Relaxed structures from a DFT study of the etch step (*O)2SiF(OH) + H2O(g) → (*O)SiF(OH)2 + *OH (H2O breaking the Si-O back bond) on α-quartz SiO2(0001) with 9.7 geminal silanols per nm²

They can include metastable forms and reference structures, such as a clean host or a free molecule. Learned potentials proposed many of the starting structures, and made any amorphous part.

A slab (FH27O83Si35), relaxed in r2SCAN+rVV10 with the first 56 atoms held:
146
Lattice="12.8783 0 0 -6.4392 11.153 0 0 0 22.5" pbc="T T F"
O 4.898 0.035 6
H 0.004 0.703 6.009
O 0.299 1.628 6
H 8.283 2.296 6.009
O 8.578 3.221 6
H 3.683 3.89 6.009
O 3.978 4.815 6
H -0.916 5.483 6.009
O -0.621 6.408 6
H 7.363 7.076 6.009
O 7.658 8.001 6
H 2.764 8.669 6.009
O 3.058 9.595 6
H -1.836 10.263 6.009
H 6.634 0.006 6.192
H 2.035 1.599 6.192
H 10.314 3.192 6.192
H 5.714 4.786 6.192
H 1.115 6.379 6.192
H -3.484 7.972 6.192
H 4.794 9.565 6.192
O 7.541 0.274 6.441
O 2.942 1.867 6.441
O -1.658 3.46 6.441
O 6.621 5.053 6.441
O 2.022 6.647 6.441
O -2.578 8.24 6.441
O 5.701 9.833 6.441
Si 4.106 0.968 7.098
Si -0.493 2.562 7.098
Si 7.786 4.155 7.098
Si 3.187 5.748 7.098
Si -1.413 7.341 7.098
Si 6.866 8.935 7.098
Si 2.267 10.528 7.098
O 9.677 0.513 7.697
O 5.077 2.107 7.697
O 0.478 3.7 7.697
O 8.757 5.293 7.697
O 4.157 6.887 7.697
O -0.442 8.48 7.697
O -5.042 10.073 7.697
O -0.869 1.538 8.291
O 7.41 3.131 8.291
O 2.81 4.724 8.291
O -1.789 6.317 8.291
O 6.49 7.911 8.291
O 1.891 9.504 8.291
O -2.709 11.097 8.291
Si 10.744 0.739 8.89
Si 6.144 2.333 8.89
Si 1.545 3.926 8.89
Si -3.054 5.519 8.89
Si 5.225 7.113 8.89
Si 0.625 8.706 8.89
Si -3.974 10.299 8.89
O 6.634 0.911 9.467
O 2.02 2.509 9.492
O 10.295 4.104 9.496
O 5.691 5.69 9.485
O 1.101 7.287 9.484
O -3.505 8.881 9.488
O 4.786 10.476 9.487
O 10.055 1.574 10.087
O 5.466 3.161 10.098
O 0.863 4.761 10.092
O 9.141 6.363 10.093
O 4.553 7.952 10.098
O -0.063 9.537 10.089
O -4.653 11.133 10.097
Si 1.734 1.474 10.7
Si 10.012 3.063 10.701
Si 5.421 4.657 10.698
Si 0.826 6.254 10.695
Si -3.773 7.855 10.708
Si 4.512 9.448 10.703
Si -0.099 11.036 10.676
O 4.875 0.117 11.311
O 0.275 1.679 11.359
O 8.552 3.271 11.359
O 3.962 4.854 11.364
O -0.627 6.464 11.368
O 7.672 8.09 11.415
O 3.055 9.665 11.366
O 7.458 0.106 11.818
O 2.861 1.699 11.842
O -1.736 3.284 11.835
O 6.558 4.898 11.82
O 1.966 6.485 11.818
O -2.622 8.094 11.82
O 5.649 9.687 11.829
Si 4.186 1.023 12.456
Si -0.438 2.59 12.491
Si 7.855 4.207 12.48
Si 3.26 5.793 12.479
Si -1.328 7.401 12.483
Si 6.931 9.008 12.526
Si 2.337 10.603 12.473
O 9.805 0.583 12.964
O 5.24 2.12 12.982
O 0.624 3.697 12.992
O 8.937 5.292 12.983
O 4.338 6.873 12.988
O -0.259 8.493 12.993
O -4.903 10.114 13.082
O 3.794 0.128 13.745
O -0.865 1.736 13.791
O 7.406 3.374 13.789
O 2.8 4.952 13.783
O -1.781 6.561 13.787
O 6.471 8.152 13.812
O 1.91 9.755 13.783
Si 10.73 0.867 14.274
Si 6.16 2.464 14.274
Si 1.538 4.072 14.273
Si -3.025 5.647 14.272
Si 5.237 7.225 14.294
Si 0.671 8.843 14.275
Si -3.864 10.38 14.285
O 6.9 1.212 14.977
O 2.283 2.817 14.99
O -2.28 4.406 14.988
O 6.013 5.977 14.975
O 1.411 7.579 14.966
O -3.159 9.114 14.978
O 4.911 10.72 14.966
H 6.498 0.343 15.175
H 10.201 3.524 15.162
H 5.602 5.118 15.191
H 0.984 6.724 15.172
H -3.579 8.245 15.161
H 4.481 9.871 15.163
H 8.892 1.628 15.294
O 9.844 1.826 15.269
H 1.811 2.035 15.3
H 4.288 3.169 15.287
O 5.242 3.355 15.295
H -0.337 4.778 15.272
O 0.62 4.965 15.288
H 7.974 6.359 15.271
O 8.929 6.55 15.278
H 3.328 7.853 15.281
O 4.28 8.057 15.321
H -1.188 9.505 15.322
O -0.241 9.726 15.308
F 1.808 0.086 15.382

A slab (FH29O84Si35), relaxed in r2SCAN+rVV10 with the first 56 atoms held:
149
Lattice="12.8783 0 0 -6.4392 11.153 0 0 0 25" pbc="T T F"
O 4.898 0.035 6
H 0.004 0.703 6.009
O 0.299 1.628 6
H 8.283 2.296 6.009
O 8.578 3.221 6
H 3.683 3.89 6.009
O 3.978 4.815 6
H -0.916 5.483 6.009
O -0.621 6.408 6
H 7.363 7.076 6.009
O 7.658 8.001 6
H 2.764 8.669 6.009
O 3.058 9.595 6
H -1.836 10.263 6.009
H 6.634 0.006 6.192
H 2.035 1.599 6.192
H 10.314 3.192 6.192
H 5.714 4.786 6.192
H 1.115 6.379 6.192
H -3.484 7.972 6.192
H 4.794 9.565 6.192
O 7.541 0.274 6.441
O 2.942 1.867 6.441
O -1.658 3.46 6.441
O 6.621 5.053 6.441
O 2.022 6.647 6.441
O -2.578 8.24 6.441
O 5.701 9.833 6.441
Si 4.106 0.968 7.098
Si -0.493 2.562 7.098
Si 7.786 4.155 7.098
Si 3.187 5.748 7.098
Si -1.413 7.341 7.098
Si 6.866 8.935 7.098
Si 2.267 10.528 7.098
O 9.677 0.513 7.697
O 5.077 2.107 7.697
O 0.478 3.7 7.697
O 8.757 5.293 7.697
O 4.157 6.887 7.697
O -0.442 8.48 7.697
O -5.042 10.073 7.697
O -0.869 1.538 8.291
O 7.41 3.131 8.291
O 2.81 4.724 8.291
O -1.789 6.317 8.291
O 6.49 7.911 8.291
O 1.891 9.504 8.291
O -2.709 11.097 8.291
Si 10.744 0.739 8.89
Si 6.144 2.333 8.89
Si 1.545 3.926 8.89
Si -3.054 5.519 8.89
Si 5.225 7.113 8.89
Si 0.625 8.706 8.89
Si -3.974 10.299 8.89
O 6.627 0.911 9.471
O 2.02 2.507 9.487
O 10.287 4.1 9.493
O 5.693 5.689 9.48
O 1.105 7.289 9.488
O -3.502 8.881 9.487
O 4.785 10.475 9.486
O 10.058 1.572 10.091
O 5.466 3.161 10.097
O 0.865 4.761 10.092
O 9.143 6.362 10.094
O 4.559 7.95 10.101
O -0.063 9.538 10.089
O -4.653 11.134 10.097
Si 1.738 1.477 10.7
Si 10.013 3.063 10.702
Si 5.42 4.658 10.694
Si 0.828 6.254 10.698
Si -3.768 7.854 10.705
Si 4.517 9.446 10.703
Si -0.1 11.035 10.681
O 4.881 0.11 11.335
O 0.284 1.69 11.365
O 8.555 3.264 11.372
O 3.963 4.858 11.359
O -0.627 6.465 11.364
O 7.672 8.083 11.405
O 3.059 9.656 11.367
O 7.468 0.107 11.813
O 2.871 1.708 11.832
O -1.73 3.295 11.827
O 6.558 4.898 11.816
O 1.964 6.48 11.826
O -2.618 8.092 11.817
O 5.655 9.69 11.828
Si 4.185 1.03 12.466
Si -0.429 2.611 12.49
Si 7.85 4.207 12.481
Si 3.258 5.783 12.484
Si -1.326 7.399 12.483
Si 6.943 9.009 12.516
Si 2.337 10.593 12.47
O 9.82 0.559 12.968
O 5.242 2.129 12.985
O 0.62 3.721 13.001
O 8.928 5.297 12.981
O 4.331 6.868 12.998
O -0.251 8.482 12.998
O -4.881 10.105 13.064
O 3.78 0.159 13.766
O -0.88 1.755 13.782
O 7.395 3.39 13.8
O 2.81 4.925 13.78
O -1.779 6.548 13.78
O 6.476 8.158 13.804
O 1.908 9.76 13.786
Si 10.727 0.887 14.271
Si 6.149 2.478 14.284
Si 1.523 4.092 14.298
Si -3.031 5.649 14.267
Si 5.232 7.247 14.293
Si 0.671 8.848 14.282
Si -3.837 10.342 14.274
O -3.062 9.06 14.865
O 6.895 1.228 14.99
O -2.298 4.406 14.993
O 5.989 6.007 15.008
O 1.421 7.602 14.991
O 2.166 2.843 15.095
H 10.175 3.523 15.137
H -3.501 8.217 15.117
O 4.923 10.79 15.051
H 6.494 0.356 15.179
H -0.361 4.871 15.215
H 5.578 5.143 15.204
H 1.001 6.736 15.177
H 4.537 9.902 15.181
H 8.878 1.644 15.291
O 9.829 1.849 15.258
H 4.276 3.169 15.326
O 5.227 3.369 15.301
O 0.596 5.044 15.259
H 7.975 6.378 15.275
O 8.933 6.554 15.28
H 3.334 7.921 15.271
O 4.287 8.128 15.292
H -1.198 9.514 15.29
O -0.25 9.739 15.298
F -4.629 11.047 15.445
H 1.558 2.373 15.715
H 0.037 0.865 16.346
O 0.285 1.721 16.718
H -0.544 2.185 16.868

A slab (FH29O84Si35), relaxed in r2SCAN+rVV10 with the first 56 atoms held:
149
Lattice="12.8783 0 0 -6.4392 11.153 0 0 0 25" pbc="T T F"
O 4.898 0.035 6
H 0.004 0.703 6.009
O 0.299 1.628 6
H 8.283 2.296 6.009
O 8.578 3.221 6
H 3.683 3.89 6.009
O 3.978 4.815 6
H -0.916 5.483 6.009
O -0.621 6.408 6
H 7.363 7.076 6.009
O 7.658 8.001 6
H 2.764 8.669 6.009
O 3.058 9.595 6
H -1.836 10.263 6.009
H 6.634 0.006 6.192
H 2.035 1.599 6.192
H 10.314 3.192 6.192
H 5.714 4.786 6.192
H 1.115 6.379 6.192
H -3.484 7.972 6.192
H 4.794 9.565 6.192
O 7.541 0.274 6.441
O 2.942 1.867 6.441
O -1.658 3.46 6.441
O 6.621 5.053 6.441
O 2.022 6.647 6.441
O -2.578 8.24 6.441
O 5.701 9.833 6.441
Si 4.106 0.968 7.098
Si -0.493 2.562 7.098
Si 7.786 4.155 7.098
Si 3.187 5.748 7.098
Si -1.413 7.341 7.098
Si 6.866 8.935 7.098
Si 2.267 10.528 7.098
O 9.677 0.513 7.697
O 5.077 2.107 7.697
O 0.478 3.7 7.697
O 8.757 5.293 7.697
O 4.157 6.887 7.697
O -0.442 8.48 7.697
O -5.042 10.073 7.697
O -0.869 1.538 8.291
O 7.41 3.131 8.291
O 2.81 4.724 8.291
O -1.789 6.317 8.291
O 6.49 7.911 8.291
O 1.891 9.504 8.291
O -2.709 11.097 8.291
Si 10.744 0.739 8.89
Si 6.144 2.333 8.89
Si 1.545 3.926 8.89
Si -3.054 5.519 8.89
Si 5.225 7.113 8.89
Si 0.625 8.706 8.89
Si -3.974 10.299 8.89
O 6.635 0.911 9.465
O 2.013 2.508 9.491
O 10.306 4.111 9.505
O 5.716 5.686 9.456
O 1.088 7.285 9.493
O -3.497 8.892 9.512
O 4.779 10.472 9.484
O 10.071 1.581 10.094
O 5.449 3.155 10.088
O 0.863 4.757 10.096
O 9.134 6.367 10.086
O 4.559 7.944 10.102
O -0.066 9.536 10.088
O -4.665 11.143 10.092
Si 1.731 1.482 10.707
Si 10.024 3.07 10.711
Si 5.402 4.659 10.661
Si 0.807 6.25 10.701
Si -3.775 7.851 10.718
Si 4.507 9.442 10.7
Si -0.103 11.035 10.671
O 4.872 0.112 11.307
O 8.553 3.281 11.35
O 3.93 4.896 11.27
O 3.041 9.641 11.349
O 0.295 1.718 11.408
O -0.65 6.438 11.372
O 7.661 8.089 11.407
O 7.456 0.102 11.811
O 2.873 1.71 11.832
O 6.509 4.874 11.814
O 1.935 6.487 11.836
O 5.641 9.692 11.826
O -1.735 3.297 11.86
O -2.639 8.057 11.854
Si 4.19 1.027 12.449
Si 3.261 5.795 12.433
Si -0.437 2.618 12.542
Si 7.823 4.207 12.456
Si -1.355 7.338 12.517
Si 6.924 9.007 12.52
Si 2.325 10.577 12.458
O 9.815 0.542 12.94
O 8.855 5.342 12.943
O 4.332 6.881 12.948
O 5.252 2.117 12.973
O -0.284 8.417 13.049
O 0.594 3.724 13.11
O -4.901 10.105 13.077
O 3.792 0.137 13.739
O 2.878 4.889 13.709
O -0.9 1.74 13.818
O 7.413 3.364 13.774
O -1.821 6.463 13.798
O 6.454 8.155 13.805
O 1.888 9.733 13.765
Si 10.708 0.838 14.266
Si 6.173 2.452 14.265
Si 1.632 4.06 14.313
Si -3.147 5.663 14.265
Si 5.214 7.226 14.267
Si 0.672 8.81 14.297
Si -3.861 10.382 14.275
O 6.917 1.19 14.954
O 2.36 2.754 14.958
H 9.871 3.44 15.019
O 5.984 5.976 14.953
O 1.451 7.586 15.005
O -3.153 9.133 14.99
O 4.894 10.711 14.988
O 10.213 4.362 15.083
H -3.584 8.258 15.149
H 4.482 9.843 15.149
H 6.512 0.323 15.156
O 9.767 1.769 15.244
H 1.897 1.944 15.205
H 5.578 5.115 15.172
H 1.093 6.697 15.231
O 8.856 6.666 15.22
H 8.824 1.521 15.265
H 4.308 3.128 15.294
O 5.26 3.328 15.301
H 7.903 6.466 15.267
H 3.301 7.858 15.259
O 4.257 8.061 15.289
H -1.183 9.501 15.332
O -0.234 9.714 15.32
F 1.796 0.096 15.363
O 0.939 5.01 15.424
H 0.314 4.606 16.091
H -1.593 4.123 16.463
O -0.823 4.011 17.056
H -0.817 3.082 17.303

A slab (FH29O84Si35), relaxed in r2SCAN+rVV10 with the first 56 atoms held:
149
Lattice="12.8783 0 0 -6.4392 11.153 0 0 0 25" pbc="T T F"
O 4.898 0.035 6
H 0.004 0.703 6.009
O 0.299 1.628 6
H 8.283 2.296 6.009
O 8.578 3.221 6
H 3.683 3.89 6.009
O 3.978 4.815 6
H -0.916 5.483 6.009
O -0.621 6.408 6
H 7.363 7.076 6.009
O 7.658 8.001 6
H 2.764 8.669 6.009
O 3.058 9.595 6
H -1.836 10.263 6.009
H 6.634 0.006 6.192
H 2.035 1.599 6.192
H 10.314 3.192 6.192
H 5.714 4.786 6.192
H 1.115 6.379 6.192
H -3.484 7.972 6.192
H 4.794 9.565 6.192
O 7.541 0.274 6.441
O 2.942 1.867 6.441
O -1.658 3.46 6.441
O 6.621 5.053 6.441
O 2.022 6.647 6.441
O -2.578 8.24 6.441
O 5.701 9.833 6.441
Si 4.106 0.968 7.098
Si -0.493 2.562 7.098
Si 7.786 4.155 7.098
Si 3.187 5.748 7.098
Si -1.413 7.341 7.098
Si 6.866 8.935 7.098
Si 2.267 10.528 7.098
O 9.677 0.513 7.697
O 5.077 2.107 7.697
O 0.478 3.7 7.697
O 8.757 5.293 7.697
O 4.157 6.887 7.697
O -0.442 8.48 7.697
O -5.042 10.073 7.697
O -0.869 1.538 8.291
O 7.41 3.131 8.291
O 2.81 4.724 8.291
O -1.789 6.317 8.291
O 6.49 7.911 8.291
O 1.891 9.504 8.291
O -2.709 11.097 8.291
Si 10.744 0.739 8.89
Si 6.144 2.333 8.89
Si 1.545 3.926 8.89
Si -3.054 5.519 8.89
Si 5.225 7.113 8.89
Si 0.625 8.706 8.89
Si -3.974 10.299 8.89
O 6.635 0.912 9.469
O 2.015 2.506 9.492
O 10.296 4.106 9.502
O 5.688 5.69 9.486
O 1.097 7.286 9.485
O -3.489 8.881 9.475
O 4.783 10.475 9.485
O 10.054 1.576 10.088
O 5.468 3.16 10.099
O 0.858 4.758 10.09
O 9.142 6.364 10.092
O 4.557 7.952 10.099
O -0.06 9.538 10.09
O -4.651 11.128 10.1
Si 1.733 1.471 10.701
Si 10.013 3.064 10.706
Si 5.418 4.657 10.699
Si 0.815 6.251 10.694
Si -3.765 7.86 10.696
Si 4.511 9.448 10.702
Si -0.097 11.036 10.678
O 4.878 0.114 11.314
O 0.276 1.668 11.365
O 8.558 3.282 11.373
O 3.956 4.847 11.361
O -0.637 6.461 11.367
O 7.675 8.112 11.381
O 3.053 9.657 11.366
O 7.463 0.106 11.82
O 2.863 1.7 11.838
O -1.735 3.272 11.843
O 6.553 4.9 11.824
O 1.954 6.477 11.818
O -2.623 8.099 11.816
O 5.648 9.698 11.827
Si 4.185 1.02 12.456
Si -0.437 2.578 12.498
Si 7.853 4.218 12.49
Si 3.248 5.783 12.475
Si -1.334 7.402 12.484
Si 6.933 9.005 12.508
Si 2.335 10.592 12.475
O 9.817 0.558 12.973
O 5.239 2.118 12.982
O 0.625 3.681 13.003
O 8.92 5.311 13.004
O 4.318 6.867 12.986
O -0.257 8.49 12.988
O -4.914 10.103 13.1
O 3.785 0.128 13.743
O -0.862 1.72 13.801
O 7.399 3.378 13.795
O 2.793 4.948 13.783
O -1.788 6.572 13.791
O 6.467 8.11 13.757
O 1.906 9.75 13.789
Si 10.726 0.868 14.285
Si 6.155 2.465 14.276
Si 1.535 4.068 14.283
Si -3.032 5.663 14.29
Si 5.234 7.218 14.278
Si 0.662 8.84 14.277
Si -3.873 10.386 14.297
O 6.898 1.213 14.979
O 2.29 2.825 15.009
O -2.269 4.411 14.976
O 5.976 5.976 15.001
O 1.404 7.58 14.973
O -3.144 9.139 14.998
O 4.883 10.723 15.025
H 4.444 9.855 15.104
H 6.495 0.344 15.175
H 10.202 3.539 15.164
H 5.57 5.108 15.191
H 0.978 6.723 15.175
H 8.885 1.634 15.295
O 9.836 1.833 15.267
H 1.832 2.03 15.308
H 4.276 3.16 15.285
O 5.23 3.35 15.295
H -0.346 4.781 15.265
O 0.613 4.964 15.29
H 7.982 6.388 15.319
O 8.942 6.54 15.328
H 3.328 7.868 15.258
O 4.28 8.081 15.295
H -3.614 8.335 15.299
H -1.201 9.508 15.32
O -0.252 9.726 15.304
F 1.789 0.129 15.363
H 6.473 9.802 16.24
O 6.973 9.052 16.588
H 6.299 8.488 16.977

A slab (FH29O84Si35), relaxed in r2SCAN+rVV10 with the first 56 atoms held:
149
Lattice="12.8783 0 0 -6.4392 11.153 0 0 0 25" pbc="T T F"
O 4.898 0.035 6
H 0.004 0.703 6.009
O 0.299 1.628 6
H 8.283 2.296 6.009
O 8.578 3.221 6
H 3.683 3.89 6.009
O 3.978 4.815 6
H -0.916 5.483 6.009
O -0.621 6.408 6
H 7.363 7.076 6.009
O 7.658 8.001 6
H 2.764 8.669 6.009
O 3.058 9.595 6
H -1.836 10.263 6.009
H 6.634 0.006 6.192
H 2.035 1.599 6.192
H 10.314 3.192 6.192
H 5.714 4.786 6.192
H 1.115 6.379 6.192
H -3.484 7.972 6.192
H 4.794 9.565 6.192
O 7.541 0.274 6.441
O 2.942 1.867 6.441
O -1.658 3.46 6.441
O 6.621 5.053 6.441
O 2.022 6.647 6.441
O -2.578 8.24 6.441
O 5.701 9.833 6.441
Si 4.106 0.968 7.098
Si -0.493 2.562 7.098
Si 7.786 4.155 7.098
Si 3.187 5.748 7.098
Si -1.413 7.341 7.098
Si 6.866 8.935 7.098
Si 2.267 10.528 7.098
O 9.677 0.513 7.697
O 5.077 2.107 7.697
O 0.478 3.7 7.697
O 8.757 5.293 7.697
O 4.157 6.887 7.697
O -0.442 8.48 7.697
O -5.042 10.073 7.697
O -0.869 1.538 8.291
O 7.41 3.131 8.291
O 2.81 4.724 8.291
O -1.789 6.317 8.291
O 6.49 7.911 8.291
O 1.891 9.504 8.291
O -2.709 11.097 8.291
Si 10.744 0.739 8.89
Si 6.144 2.333 8.89
Si 1.545 3.926 8.89
Si -3.054 5.519 8.89
Si 5.225 7.113 8.89
Si 0.625 8.706 8.89
Si -3.974 10.299 8.89
O 6.628 0.911 9.471
O 2.022 2.507 9.486
O 10.288 4.1 9.491
O 5.693 5.69 9.482
O 1.105 7.29 9.49
O -3.502 8.881 9.486
O 4.786 10.476 9.487
O 10.056 1.572 10.09
O 5.465 3.161 10.097
O 0.864 4.761 10.092
O 9.142 6.361 10.094
O 4.558 7.951 10.101
O -0.064 9.538 10.089
O -4.653 11.134 10.097
Si 1.738 1.477 10.699
Si 10.011 3.063 10.7
Si 5.418 4.658 10.694
Si 0.826 6.253 10.699
Si -3.77 7.854 10.704
Si 4.515 9.447 10.703
Si -0.101 11.035 10.681
O 4.88 0.112 11.333
O 0.281 1.693 11.359
O 8.552 3.266 11.367
O 3.96 4.858 11.358
O -0.63 6.465 11.362
O 7.669 8.083 11.401
O 3.057 9.657 11.366
O 7.466 0.106 11.816
O 2.868 1.707 11.834
O -1.734 3.295 11.827
O 6.555 4.897 11.819
O 1.96 6.477 11.83
O -2.622 8.091 11.819
O 5.652 9.689 11.83
Si 4.183 1.029 12.466
Si -0.432 2.61 12.486
Si 7.849 4.206 12.48
Si 3.255 5.778 12.486
Si -1.329 7.398 12.482
Si 6.941 9.006 12.515
Si 2.335 10.591 12.471
O 9.816 0.557 12.972
O 5.238 2.128 12.988
O 0.615 3.722 12.998
O 8.926 5.296 12.981
O 4.326 6.864 13.002
O -0.254 8.481 12.997
O -4.882 10.102 13.064
O 3.779 0.156 13.765
O -0.879 1.75 13.775
O 7.397 3.384 13.797
O 2.808 4.917 13.78
O -1.781 6.546 13.779
O 6.476 8.152 13.802
O 1.908 9.755 13.786
Si 10.729 0.884 14.271
Si 6.151 2.474 14.283
Si 1.517 4.087 14.297
Si -3.031 5.646 14.266
Si 5.233 7.242 14.293
Si 0.668 8.845 14.281
Si -3.839 10.34 14.273
O -3.064 9.058 14.866
O 6.894 1.223 14.988
O -2.295 4.403 14.99
O 5.99 6.003 15.01
O 1.415 7.598 14.992
O 2.154 2.835 15.093
H 10.181 3.519 15.138
H -3.501 8.216 15.12
O 4.928 10.787 15.05
H 6.493 0.35 15.176
H -0.363 4.868 15.217
H 5.581 5.137 15.203
H 0.995 6.73 15.174
H 4.542 9.9 15.182
H 8.882 1.642 15.291
O 9.834 1.845 15.263
H 4.284 3.17 15.331
O 5.235 3.369 15.303
O 0.594 5.044 15.258
H 7.975 6.373 15.276
O 8.933 6.548 15.283
H 3.338 7.921 15.275
O 4.291 8.126 15.295
H -1.199 9.515 15.288
O -0.251 9.738 15.297
F -4.631 11.045 15.444
H 1.542 2.364 15.709
H 0.001 0.854 16.337
O 0.271 1.705 16.707
H -0.544 2.16 16.935

A slab (FH29O84Si35), relaxed in r2SCAN+rVV10 with the first 56 atoms held:
149
Lattice="12.8783 0 0 -6.4392 11.153 0 0 0 25" pbc="T T F"
O 4.898 0.035 6
H 0.004 0.703 6.009
O 0.299 1.628 6
H 8.283 2.296 6.009
O 8.578 3.221 6
H 3.683 3.89 6.009
O 3.978 4.815 6
H -0.916 5.483 6.009
O -0.621 6.408 6
H 7.363 7.076 6.009
O 7.658 8.001 6
H 2.764 8.669 6.009
O 3.058 9.595 6
H -1.836 10.263 6.009
H 6.634 0.006 6.192
H 2.035 1.599 6.192
H 10.314 3.192 6.192
H 5.714 4.786 6.192
H 1.115 6.379 6.192
H -3.484 7.972 6.192
H 4.794 9.565 6.192
O 7.541 0.274 6.441
O 2.942 1.867 6.441
O -1.658 3.46 6.441
O 6.621 5.053 6.441
O 2.022 6.647 6.441
O -2.578 8.24 6.441
O 5.701 9.833 6.441
Si 4.106 0.968 7.098
Si -0.493 2.562 7.098
Si 7.786 4.155 7.098
Si 3.187 5.748 7.098
Si -1.413 7.341 7.098
Si 6.866 8.935 7.098
Si 2.267 10.528 7.098
O 9.677 0.513 7.697
O 5.077 2.107 7.697
O 0.478 3.7 7.697
O 8.757 5.293 7.697
O 4.157 6.887 7.697
O -0.442 8.48 7.697
O -5.042 10.073 7.697
O -0.869 1.538 8.291
O 7.41 3.131 8.291
O 2.81 4.724 8.291
O -1.789 6.317 8.291
O 6.49 7.911 8.291
O 1.891 9.504 8.291
O -2.709 11.097 8.291
Si 10.744 0.739 8.89
Si 6.144 2.333 8.89
Si 1.545 3.926 8.89
Si -3.054 5.519 8.89
Si 5.225 7.113 8.89
Si 0.625 8.706 8.89
Si -3.974 10.299 8.89
O 6.627 0.91 9.472
O 2.033 2.524 9.522
O 10.297 4.103 9.49
O 5.704 5.7 9.496
O 1.11 7.289 9.483
O -3.496 8.887 9.493
O 4.778 10.468 9.476
O 10.062 1.576 10.09
O 5.476 3.164 10.1
O 0.859 4.766 10.089
O 9.146 6.373 10.097
O 4.486 7.933 10.063
O -0.053 9.539 10.095
O -4.657 11.144 10.084
Si 1.767 1.472 10.715
Si 10.019 3.068 10.698
Si 5.431 4.659 10.703
Si 0.843 6.259 10.698
Si -3.76 7.867 10.719
Si 4.424 9.424 10.658
Si -0.108 11.038 10.686
O 4.866 0.101 11.318
O 2.957 9.679 11.277
O 0.306 1.651 11.402
O 8.573 3.288 11.375
O 3.972 4.844 11.367
O -0.6 6.488 11.382
O 7.688 8.135 11.424
O 7.433 0.132 11.844
O -1.712 3.293 11.818
O 6.567 4.899 11.826
O 1.988 6.477 11.818
O -2.606 8.093 11.829
O 5.508 9.595 11.831
O 2.866 1.652 11.888
Si 2.323 10.604 12.446
Si 4.174 0.939 12.514
Si -0.423 2.612 12.489
Si 7.859 4.21 12.498
Si 3.275 5.778 12.489
Si -1.307 7.419 12.499
Si 6.857 9.023 12.493
O 9.844 0.545 12.924
H -5.611 11.142 12.868
O 0.632 3.711 13.002
O 8.918 5.304 13.027
O 4.358 6.853 12.998
O -0.252 8.513 13.04
O -5.161 10.3 13
O 5.21 2.044 13.074
O -2.647 11.109 13.725
O -0.85 1.728 13.775
O 7.402 3.343 13.777
O 2.821 4.927 13.786
O -1.757 6.558 13.789
O 6.503 8.141 13.797
O 1.957 9.738 13.759
Si 10.742 0.851 14.248
Si 6.181 2.43 14.314
Si 1.562 4.051 14.288
Si -3.026 5.693 14.295
Si 5.27 7.219 14.292
Si 0.745 8.812 14.288
O 1.512 7.516 14.888
O 4.992 10.72 14.927
O 6.977 1.198 15
O 2.276 2.781 14.993
O -2.313 4.441 15.034
O 6.039 5.98 14.991
H 1.076 6.675 15.135
H 4.57 9.864 15.132
O 9.841 1.781 15.243
H 10.163 3.563 15.183
H 5.637 5.118 15.212
Si -3.183 10.769 15.202
H -5.446 10.85 15.167
H 6.575 0.36 15.293
H 8.887 1.579 15.263
H 1.808 1.991 15.317
O 5.306 3.349 15.347
H -0.301 4.787 15.3
O 0.657 4.956 15.306
H 8.02 6.49 15.296
O 8.977 6.666 15.275
H 3.373 7.868 15.272
O 4.324 8.083 15.307
H 4.368 3.119 15.43
H -3.361 8.429 15.445
O -0.058 9.665 15.42
O 1.759 0.134 15.562
O -2.83 9.239 15.568
H -0.951 9.352 15.649
F 4.169 0.487 16.168
